Relaxed structures from a DFT study of cyclo[C(C(CH3)2)CHCHC(CH3)CHCH] adsorbed on Ru(10-11)

They can include metastable forms and reference structures, such as a clean host or a free molecule. Learned potentials proposed many of the starting structures, and made any amorphous part.

A slab (C10H13Ru96), relaxed in rev-vdW-DF2 with the first 48 atoms held:
119
Lattice="12.7002 0 0 -2.2867 12.4927 0 0 0 22.5" pbc="T T F"
Ru -0.196 1.928 6
Ru 6.154 1.928 6
Ru 1.54 4.01 6
Ru 7.89 4.01 6
Ru 3.275 6.092 6
Ru 9.625 6.092 6
Ru -1.339 8.174 6
Ru 5.011 8.174 6
Ru 0.396 10.256 6
Ru 6.746 10.256 6
Ru 2.132 12.338 6
Ru 8.482 12.338 6
Ru 2.401 1.528 6.343
Ru 8.751 1.528 6.343
Ru 4.136 3.61 6.343
Ru 10.486 3.61 6.343
Ru -0.478 5.692 6.343
Ru 5.872 5.692 6.343
Ru 1.257 7.774 6.343
Ru 7.607 7.774 6.343
Ru 2.993 9.856 6.343
Ru 9.343 9.856 6.343
Ru -1.622 11.938 6.343
Ru 4.728 11.938 6.343
Ru 4.419 1.61 8.058
Ru 10.769 1.61 8.058
Ru -0.196 3.692 8.058
Ru 6.154 3.692 8.058
Ru 1.54 5.774 8.058
Ru 7.89 5.774 8.058
Ru 3.275 7.856 8.058
Ru 9.625 7.856 8.058
Ru -1.339 9.939 8.058
Ru 5.011 9.939 8.058
Ru 0.396 12.021 8.058
Ru 6.746 12.021 8.058
Ru 0.665 1.21 8.401
Ru 7.015 1.21 8.401
Ru 2.401 3.292 8.401
Ru 8.751 3.292 8.401
Ru 4.136 5.374 8.401
Ru 10.486 5.374 8.401
Ru -0.478 7.456 8.401
Ru 5.872 7.456 8.401
Ru 1.257 9.539 8.401
Ru 7.607 9.539 8.401
Ru 2.993 11.621 8.401
Ru 9.343 11.621 8.401
Ru 9.023 1.295 10.146
Ru 10.769 3.376 10.15
Ru -0.197 5.457 10.15
Ru 1.536 7.551 10.147
Ru 3.255 9.641 10.104
Ru 4.98 11.724 10.091
Ru 2.681 1.293 10.153
Ru 4.408 3.375 10.155
Ru 6.15 5.46 10.158
Ru 7.869 7.554 10.169
Ru 9.62 9.626 10.161
Ru -1.343 11.712 10.156
Ru 5.28 0.897 10.47
Ru 11.623 0.894 10.479
Ru 0.666 2.974 10.479
Ru 7.009 2.99 10.481
Ru 2.397 5.063 10.48
Ru 8.741 5.079 10.482
Ru 10.461 7.144 10.481
Ru 4.155 7.152 10.497
Ru -0.495 9.224 10.485
Ru 5.865 9.227 10.525
Ru 1.253 11.302 10.474
Ru 7.59 11.283 10.504
Ru 7.335 0.941 12.13
Ru 0.978 0.957 12.146
Ru 2.706 3.029 12.146
Ru 9.064 3.035 12.134
Ru 4.42 5.095 12.14
Ru 10.805 5.111 12.142
Ru -0.162 7.193 12.133
Ru 1.581 9.277 12.132
Ru 3.295 11.376 12.111
Ru 9.666 11.392 12.145
Ru 6.141 7.184 12.19
Ru 7.908 9.324 12.191
Ru 3.548 0.572 12.425
Ru 9.905 0.601 12.421
Ru 5.275 2.643 12.424
Ru 11.627 2.659 12.427
Ru 0.663 4.742 12.427
Ru 7.009 4.673 12.423
Ru 2.383 6.814 12.42
Ru 10.544 8.913 12.427
Ru -0.467 10.994 12.426
Ru 8.823 6.77 12.491
Ru 4.12 8.911 12.536
Ru 5.87 11.008 12.523
C 6.145 7.342 14.346
C 7.493 7.891 14.405
C 7.643 9.336 14.352
C 4.985 8.227 14.476
C 6.47 10.212 14.466
C 8.65 7.021 14.633
H 10.243 8.577 14.634
C 5.138 9.651 14.609
H 7.596 5.079 14.82
H 6.002 6.347 14.775
H 8.558 9.753 14.78
H 4.102 7.778 14.945
H 6.649 11.16 14.992
H 10.738 6.966 15.205
C 9.9 7.676 15.2
H 4.13 11.488 15.188
H 9.302 5.061 15.28
C 8.393 5.677 15.304
H 3.107 10.035 15.283
C 4.126 10.416 15.434
H 9.733 8.032 16.237
H 8.093 5.818 16.362
H 4.381 10.308 16.504

A slab (C10H13Ru96), relaxed in rev-vdW-DF2 with the first 48 atoms held:
119
Lattice="12.7002 0 0 -2.2867 12.4927 0 0 0 22.5" pbc="T T F"
Ru -0.196 1.928 6
Ru 6.154 1.928 6
Ru 1.54 4.01 6
Ru 7.89 4.01 6
Ru 3.275 6.092 6
Ru 9.625 6.092 6
Ru -1.339 8.174 6
Ru 5.011 8.174 6
Ru 0.396 10.256 6
Ru 6.746 10.256 6
Ru 2.132 12.338 6
Ru 8.482 12.338 6
Ru 2.401 1.528 6.343
Ru 8.751 1.528 6.343
Ru 4.136 3.61 6.343
Ru 10.486 3.61 6.343
Ru -0.478 5.692 6.343
Ru 5.872 5.692 6.343
Ru 1.257 7.774 6.343
Ru 7.607 7.774 6.343
Ru 2.993 9.856 6.343
Ru 9.343 9.856 6.343
Ru -1.622 11.938 6.343
Ru 4.728 11.938 6.343
Ru 4.419 1.61 8.058
Ru 10.769 1.61 8.058
Ru -0.196 3.692 8.058
Ru 6.154 3.692 8.058
Ru 1.54 5.774 8.058
Ru 7.89 5.774 8.058
Ru 3.275 7.856 8.058
Ru 9.625 7.856 8.058
Ru -1.339 9.939 8.058
Ru 5.011 9.939 8.058
Ru 0.396 12.021 8.058
Ru 6.746 12.021 8.058
Ru 0.665 1.21 8.401
Ru 7.015 1.21 8.401
Ru 2.401 3.292 8.401
Ru 8.751 3.292 8.401
Ru 4.136 5.374 8.401
Ru 10.486 5.374 8.401
Ru -0.478 7.456 8.401
Ru 5.872 7.456 8.401
Ru 1.257 9.539 8.401
Ru 7.607 9.539 8.401
Ru 2.993 11.621 8.401
Ru 9.343 11.621 8.401
Ru 2.67 1.302 10.141
Ru 4.405 3.383 10.146
Ru 10.76 3.381 10.148
Ru -0.208 5.461 10.146
Ru 7.891 7.536 10.143
Ru 9.02 1.3 10.155
Ru 6.149 5.46 10.152
Ru 1.528 7.551 10.156
Ru 3.265 9.628 10.168
Ru 9.616 9.63 10.151
Ru -1.35 11.713 10.151
Ru 5.018 11.71 10.166
Ru 5.284 0.88 10.49
Ru 11.616 0.897 10.48
Ru 0.657 2.982 10.473
Ru 7.005 2.976 10.479
Ru 2.393 5.076 10.483
Ru 8.746 5.058 10.478
Ru 10.481 7.146 10.476
Ru 4.115 7.157 10.487
Ru -0.457 9.23 10.499
Ru 5.852 9.226 10.468
Ru 1.28 11.281 10.509
Ru 7.595 11.307 10.482
Ru 0.95 0.977 12.143
Ru 2.693 3.056 12.144
Ru 9.05 3.051 12.141
Ru 4.448 5.126 12.145
Ru 10.782 5.125 12.144
Ru -0.211 7.188 12.136
Ru 6.2 7.175 12.123
Ru 7.924 9.271 12.129
Ru 9.627 11.366 12.142
Ru 7.325 1.004 12.154
Ru 1.528 9.275 12.239
Ru 3.272 11.414 12.195
Ru 3.508 0.619 12.4
Ru 9.919 0.613 12.42
Ru 5.25 2.68 12.415
Ru 11.621 2.673 12.423
Ru 0.642 4.733 12.418
Ru 7.009 4.736 12.433
Ru 2.376 6.762 12.432
Ru 8.749 6.823 12.43
Ru 10.467 8.905 12.422
Ru -0.507 11.008 12.427
Ru 4.214 8.829 12.47
Ru 5.962 10.974 12.507
C 2.995 11.423 14.327
C 2.871 9.974 14.408
C 4.286 12.058 14.352
C 1.561 9.317 14.453
H 0.231 11.108 14.456
H 6.59 0.642 14.575
H 2.265 7.208 14.595
C 4.093 9.208 14.566
C 5.38 9.875 14.568
C 5.505 11.309 14.587
H 2.131 12.036 14.613
H 6.233 9.285 14.908
H 9.13 0.483 14.952
H 0.546 7.475 14.991
H -0.531 9.555 14.963
C 0.401 10.137 14.995
C 1.546 7.925 15.067
H 4.048 8.232 15.051
H 7.557 11.368 15.277
C 6.635 11.962 15.346
H 0.572 10.445 16.047
H 1.834 7.953 16.139
H 6.37 12.074 16.414

A slab (C10H13Ru96), relaxed in rev-vdW-DF2 with the first 48 atoms held:
119
Lattice="12.7002 0 0 -2.2867 12.4927 0 0 0 22.5" pbc="T T F"
Ru -0.196 1.928 6
Ru 6.154 1.928 6
Ru 1.54 4.01 6
Ru 7.89 4.01 6
Ru 3.275 6.092 6
Ru 9.625 6.092 6
Ru -1.339 8.174 6
Ru 5.011 8.174 6
Ru 0.396 10.256 6
Ru 6.746 10.256 6
Ru 2.132 12.338 6
Ru 8.482 12.338 6
Ru 2.401 1.528 6.343
Ru 8.751 1.528 6.343
Ru 4.136 3.61 6.343
Ru 10.486 3.61 6.343
Ru -0.478 5.692 6.343
Ru 5.872 5.692 6.343
Ru 1.257 7.774 6.343
Ru 7.607 7.774 6.343
Ru 2.993 9.856 6.343
Ru 9.343 9.856 6.343
Ru -1.622 11.938 6.343
Ru 4.728 11.938 6.343
Ru 4.419 1.61 8.058
Ru 10.769 1.61 8.058
Ru -0.196 3.692 8.058
Ru 6.154 3.692 8.058
Ru 1.54 5.774 8.058
Ru 7.89 5.774 8.058
Ru 3.275 7.856 8.058
Ru 9.625 7.856 8.058
Ru -1.339 9.939 8.058
Ru 5.011 9.939 8.058
Ru 0.396 12.021 8.058
Ru 6.746 12.021 8.058
Ru 0.665 1.21 8.401
Ru 7.015 1.21 8.401
Ru 2.401 3.292 8.401
Ru 8.751 3.292 8.401
Ru 4.136 5.374 8.401
Ru 10.486 5.374 8.401
Ru -0.478 7.456 8.401
Ru 5.872 7.456 8.401
Ru 1.257 9.539 8.401
Ru 7.607 9.539 8.401
Ru 2.993 11.621 8.401
Ru 9.343 11.621 8.401
Ru 2.676 1.299 10.149
Ru 4.411 3.386 10.139
Ru -0.2 5.472 10.15
Ru 6.131 5.472 10.121
Ru 9.028 1.29 10.181
Ru 10.759 3.38 10.161
Ru 1.537 7.543 10.151
Ru 7.879 7.54 10.157
Ru 3.262 9.625 10.15
Ru 9.621 9.629 10.153
Ru -1.346 11.704 10.151
Ru 5.005 11.71 10.156
Ru 5.285 0.903 10.49
Ru 11.618 0.906 10.474
Ru 0.649 2.975 10.487
Ru 7.027 2.977 10.486
Ru 2.394 5.057 10.475
Ru 8.732 5.05 10.491
Ru 4.141 7.137 10.477
Ru 10.476 7.151 10.485
Ru -0.481 9.224 10.481
Ru 5.869 9.24 10.484
Ru 1.247 11.307 10.482
Ru 7.59 11.311 10.474
Ru 0.972 0.943 12.141
Ru 2.697 3.037 12.148
Ru 4.428 5.131 12.14
Ru 10.814 5.144 12.123
Ru -0.168 7.209 12.148
Ru 6.165 7.213 12.144
Ru 1.562 9.279 12.147
Ru 7.925 9.284 12.139
Ru 3.267 11.351 12.134
Ru 9.638 11.376 12.141
Ru 7.288 0.935 12.202
Ru 9.087 3.077 12.172
Ru 3.52 0.57 12.424
Ru 5.228 2.659 12.436
Ru 11.699 2.674 12.421
Ru 0.672 4.754 12.42
Ru 2.403 6.821 12.428
Ru 8.755 6.834 12.433
Ru 4.127 8.896 12.421
Ru 10.484 8.919 12.428
Ru 5.864 10.92 12.416
Ru -0.49 10.987 12.428
Ru 7.011 4.751 12.494
Ru 9.928 0.552 12.559
C 6.939 2.087 14.149
C 7.472 0.75 14.343
C 9.258 2.996 14.313
C 7.822 3.271 14.272
C 9.773 1.638 14.545
H 5.897 2.205 14.519
H 9.158 5.751 14.51
C 8.901 0.513 14.592
C 7.276 4.591 14.631
H 6.78 0 14.741
H 9.892 3.792 14.714
H 5.174 4.02 15.024
H 6.458 10.878 15.026
H 10.741 1.561 15.051
C 8.255 5.632 15.152
H 7.756 6.61 15.227
C 5.977 4.656 15.421
H 5.594 5.687 15.415
H 8.053 11.58 15.378
C 6.974 11.782 15.401
H 8.631 5.374 16.163
H 6.158 4.367 16.476
H 6.659 11.925 16.452

A slab (C10H13Ru96), relaxed in rev-vdW-DF2 with the first 48 atoms held:
119
Lattice="12.7002 0 0 -2.2867 12.4927 0 0 0 22.5" pbc="T T F"
Ru -0.196 1.928 6
Ru 6.154 1.928 6
Ru 1.54 4.01 6
Ru 7.89 4.01 6
Ru 3.275 6.092 6
Ru 9.625 6.092 6
Ru -1.339 8.174 6
Ru 5.011 8.174 6
Ru 0.396 10.256 6
Ru 6.746 10.256 6
Ru 2.132 12.338 6
Ru 8.482 12.338 6
Ru 2.401 1.528 6.343
Ru 8.751 1.528 6.343
Ru 4.136 3.61 6.343
Ru 10.486 3.61 6.343
Ru -0.478 5.692 6.343
Ru 5.872 5.692 6.343
Ru 1.257 7.774 6.343
Ru 7.607 7.774 6.343
Ru 2.993 9.856 6.343
Ru 9.343 9.856 6.343
Ru -1.622 11.938 6.343
Ru 4.728 11.938 6.343
Ru 4.419 1.61 8.058
Ru 10.769 1.61 8.058
Ru -0.196 3.692 8.058
Ru 6.154 3.692 8.058
Ru 1.54 5.774 8.058
Ru 7.89 5.774 8.058
Ru 3.275 7.856 8.058
Ru 9.625 7.856 8.058
Ru -1.339 9.939 8.058
Ru 5.011 9.939 8.058
Ru 0.396 12.021 8.058
Ru 6.746 12.021 8.058
Ru 0.665 1.21 8.401
Ru 7.015 1.21 8.401
Ru 2.401 3.292 8.401
Ru 8.751 3.292 8.401
Ru 4.136 5.374 8.401
Ru 10.486 5.374 8.401
Ru -0.478 7.456 8.401
Ru 5.872 7.456 8.401
Ru 1.257 9.539 8.401
Ru 7.607 9.539 8.401
Ru 2.993 11.621 8.401
Ru 9.343 11.621 8.401
Ru 2.678 1.308 10.149
Ru 4.412 3.389 10.125
Ru 6.134 5.468 10.136
Ru 1.534 7.538 10.149
Ru 3.259 9.622 10.144
Ru 5.001 11.704 10.15
Ru 9.018 1.298 10.161
Ru 10.752 3.381 10.15
Ru -0.199 5.467 10.155
Ru 7.881 7.547 10.154
Ru 9.623 9.631 10.153
Ru -1.344 11.708 10.153
Ru 5.291 0.892 10.486
Ru 11.61 0.901 10.48
Ru 0.649 2.977 10.479
Ru 7.003 2.965 10.512
Ru 8.73 5.044 10.511
Ru 2.403 5.053 10.472
Ru 4.141 7.142 10.469
Ru 10.472 7.144 10.487
Ru -0.484 9.222 10.479
Ru 5.872 9.242 10.476
Ru 1.245 11.31 10.477
Ru 7.598 11.324 10.491
Ru 0.975 0.96 12.144
Ru 2.722 3.038 12.138
Ru 4.431 5.138 12.128
Ru 10.809 5.122 12.133
Ru -0.169 7.199 12.149
Ru 6.164 7.24 12.128
Ru 1.554 9.273 12.142
Ru 7.924 9.302 12.139
Ru 3.265 11.33 12.122
Ru 9.658 11.37 12.143
Ru 7.284 0.902 12.185
Ru 9.039 3.055 12.207
Ru 3.518 0.572 12.419
Ru 11.672 2.674 12.412
Ru 0.675 4.74 12.423
Ru 2.4 6.817 12.424
Ru 8.778 6.864 12.436
Ru 4.114 8.887 12.415
Ru 10.499 8.929 12.427
Ru 5.864 10.91 12.438
Ru -0.477 10.993 12.429
Ru 9.951 0.556 12.45
Ru 5.266 2.654 12.537
Ru 7.055 4.809 12.535
C 8.579 1.683 14.237
C 7.364 0.882 14.329
C 8.564 3.122 14.352
C 6.109 1.613 14.465
C 7.285 3.834 14.511
H 8.457 7.066 14.548
H 9.516 1.184 14.578
C 6.056 3.034 14.58
H 6.008 11.405 14.629
C 7.23 5.265 14.698
H 9.422 5.54 14.734
H 5.259 1.035 14.837
H 9.455 3.578 14.793
H 5.054 5.503 14.953
C 8.486 6.039 15.018
H 4.239 11.474 14.971
C 5.179 12.04 15.035
H 5.199 3.464 15.099
H 5.998 6.99 15.093
C 6.007 5.911 15.319
H 8.549 6.28 16.098
H 5.431 12.182 16.104
H 6.037 5.801 16.421
